Relaxed structures: BaAgSn

In BaAgSn, every Ba atom was replaced by Mg or Sr. Each began in the structure of BaAgSn, and the atoms and the lattice relaxed within its symmetry.

BaAgSn (P63/mmc), relaxed in optB86b-vdW (VASP):
{"group": "P6_3/mmc", "cell": {"a": 4.793, "c": 9.603}, "sites": [["Ag", "2c", "1/3", "2/3", 0.25], ["Ba", "2a", 0, 0, 0], ["Sn", "2d", "1/3", "2/3", 0.75]]}

BaAgSn (P63/mmc), relaxed in SOGGA (VASP):
{"group": "P6_3/mmc", "cell": {"a": 4.724, "c": 9.583}, "sites": [["Ag", "2c", "1/3", "2/3", 0.25], ["Ba", "2a", 0, 0, 0], ["Sn", "2d", "1/3", "2/3", 0.75]]}

BaAgSn (P63/mmc), relaxed in r2SCAN+SOC (our DFT code):
{"group": "P6_3/mmc", "cell": {"a": 4.759, "c": 10.068}, "sites": [["Ag", "2c", "1/3", "2/3", 0.25], ["Ba", "2a", 0, 0, 0], ["Sn", "2d", "1/3", "2/3", 0.75]]}

BaAgSn (P63/mmc), relaxed in HSE06 (our DFT code):
{"group": "P6_3/mmc", "cell": {"a": 4.764, "c": 10.233}, "sites": [["Ag", "2c", "1/3", "2/3", 0.25], ["Ba", "2a", 0, 0, 0], ["Sn", "2d", "1/3", "2/3", 0.75]]}

BaAgSn (P63/mmc), relaxed in rev-vdW-DF2 (CP2K):
{"group": "P6_3/mmc", "cell": {"a": 4.878, "c": 9.618}, "sites": [["Ag", "2c", "1/3", "2/3", 0.25], ["Ba", "2a", 0, 0, 0], ["Sn", "2d", "1/3", "2/3", 0.75]]}

MgAgSn (P63/mmc), unstable to distortion according to a learned potential, relaxed in optB86b-vdW (VASP):
{"group": "P6_3/mmc", "cell": {"a": 4.85, "c": 6.267}, "sites": [["Ag", "2c", "1/3", "2/3", 0.25], ["Mg", "2a", 0, 0, 0], ["Sn", "2d", "1/3", "2/3", 0.75]]}

MgAgSn (P63/mmc), unstable to distortion according to a learned potential, relaxed in SOGGA (VASP):
{"group": "P6_3/mmc", "cell": {"a": 4.794, "c": 6.203}, "sites": [["Ag", "2c", "1/3", "2/3", 0.25], ["Mg", "2a", 0, 0, 0], ["Sn", "2d", "1/3", "2/3", 0.75]]}

MgAgSn (P63/mmc), unstable to distortion according to a learned potential, relaxed in r2SCAN+SOC (our DFT code):
{"group": "P6_3/mmc", "cell": {"a": 4.819, "c": 6.356}, "sites": [["Ag", "2c", "1/3", "2/3", 0.25], ["Mg", "2a", 0, 0, 0], ["Sn", "2d", "1/3", "2/3", 0.75]]}

MgAgSn (P63/mmc), unstable to distortion according to a learned potential, relaxed in HSE06 (our DFT code) (doubtful: it relaxed to a cell whose proportions differ from the given one's by over 8%):
{"group": "P6_3/mmc", "cell": {"a": 4.753, "c": 6.672}, "sites": [["Ag", "2c", "1/3", "2/3", 0.25], ["Mg", "2a", 0, 0, 0], ["Sn", "2d", "1/3", "2/3", 0.75]]}

SrAgSn (P63/mmc), unstable to distortion according to a learned potential, relaxed in optB86b-vdW (VASP):
{"group": "P6_3/mmc", "cell": {"a": 4.903, "c": 7.818}, "sites": [["Ag", "2c", "1/3", "2/3", 0.25], ["Sn", "2d", "1/3", "2/3", 0.75], ["Sr", "2a", 0, 0, 0]]}

SrAgSn (P63/mmc), unstable to distortion according to a learned potential, relaxed in SOGGA (VASP):
{"group": "P6_3/mmc", "cell": {"a": 4.863, "c": 7.643}, "sites": [["Ag", "2c", "1/3", "2/3", 0.25], ["Sn", "2d", "1/3", "2/3", 0.75], ["Sr", "2a", 0, 0, 0]]}

SrAgSn (P63/mmc), unstable to distortion according to a learned potential, relaxed in r2SCAN+SOC (our DFT code) (doubtful: it relaxed to a cell whose proportions differ from the given one's by over 8%):
{"group": "P6_3/mmc", "cell": {"a": 4.794, "c": 8.68}, "sites": [["Ag", "2c", "1/3", "2/3", 0.25], ["Sn", "2d", "1/3", "2/3", 0.75], ["Sr", "2a", 0, 0, 0]]}

SrAgSn (P63/mmc), unstable to distortion according to a learned potential, relaxed in HSE06 (our DFT code):
{"group": "P6_3/mmc", "cell": {"a": 4.957, "c": 7.859}, "sites": [["Ag", "2c", "1/3", "2/3", 0.25], ["Sn", "2d", "1/3", "2/3", 0.75], ["Sr", "2a", 0, 0, 0]]}

SrAgSn (P63/mmc), unstable to distortion according to a learned potential, relaxed in rev-vdW-DF2 (CP2K):
{"group": "P6_3/mmc", "cell": {"a": 4.958, "c": 7.934}, "sites": [["Ag", "2c", "1/3", "2/3", 0.25], ["Sn", "2d", "1/3", "2/3", 0.75], ["Sr", "2a", 0, 0, 0]]}

SrAgSn (P63/mmc), held on the lattice of BaAgSn, relaxed in PBEsol (our DFT code):
{"group": "P6_3/mmc", "cell": {"a": 4.734, "c": 9.686}, "sites": [["Ag", "2c", "1/3", "2/3", 0.25], ["Sn", "2d", "1/3", "2/3", 0.75], ["Sr", "2a", 0, 0, 0]]}

SrAgSn (P63/mmc), held on the lattice of BaAgSn, relaxed in optB86b-vdW (VASP):
{"group": "P6_3/mmc", "cell": {"a": 4.793, "c": 9.603}, "sites": [["Ag", "2c", "1/3", "2/3", 0.25], ["Sn", "2d", "1/3", "2/3", 0.75], ["Sr", "2a", 0, 0, 0]]}

SrAgSn (P63/mmc), held on the lattice of BaAgSn, relaxed in SOGGA (VASP):
{"group": "P6_3/mmc", "cell": {"a": 4.724, "c": 9.583}, "sites": [["Ag", "2c", "1/3", "2/3", 0.25], ["Sn", "2d", "1/3", "2/3", 0.75], ["Sr", "2a", 0, 0, 0]]}

SrAgSn (P63/mmc), held on the lattice of BaAgSn, relaxed in r2SCAN+SOC (our DFT code):
{"group": "P6_3/mmc", "cell": {"a": 4.759, "c": 10.068}, "sites": [["Ag", "2c", "1/3", "2/3", 0.25], ["Sn", "2d", "1/3", "2/3", 0.75], ["Sr", "2a", 0, 0, 0]]}

SrAgSn (P63/mmc), held on the lattice of BaAgSn, relaxed in HSE06 (our DFT code):
{"group": "P6_3/mmc", "cell": {"a": 4.764, "c": 10.232}, "sites": [["Ag", "2c", "1/3", "2/3", 0.25], ["Sn", "2d", "1/3", "2/3", 0.75], ["Sr", "2a", 0, 0, 0]]}

SrAgSn (P63/mmc), held on the lattice of BaAgSn, relaxed in rev-vdW-DF2 (CP2K):
{"group": "P6_3/mmc", "cell": {"a": 4.878, "c": 9.618}, "sites": [["Ag", "2c", "1/3", "2/3", 0.25], ["Sn", "2d", "1/3", "2/3", 0.75], ["Sr", "2a", 0, 0, 0]]}
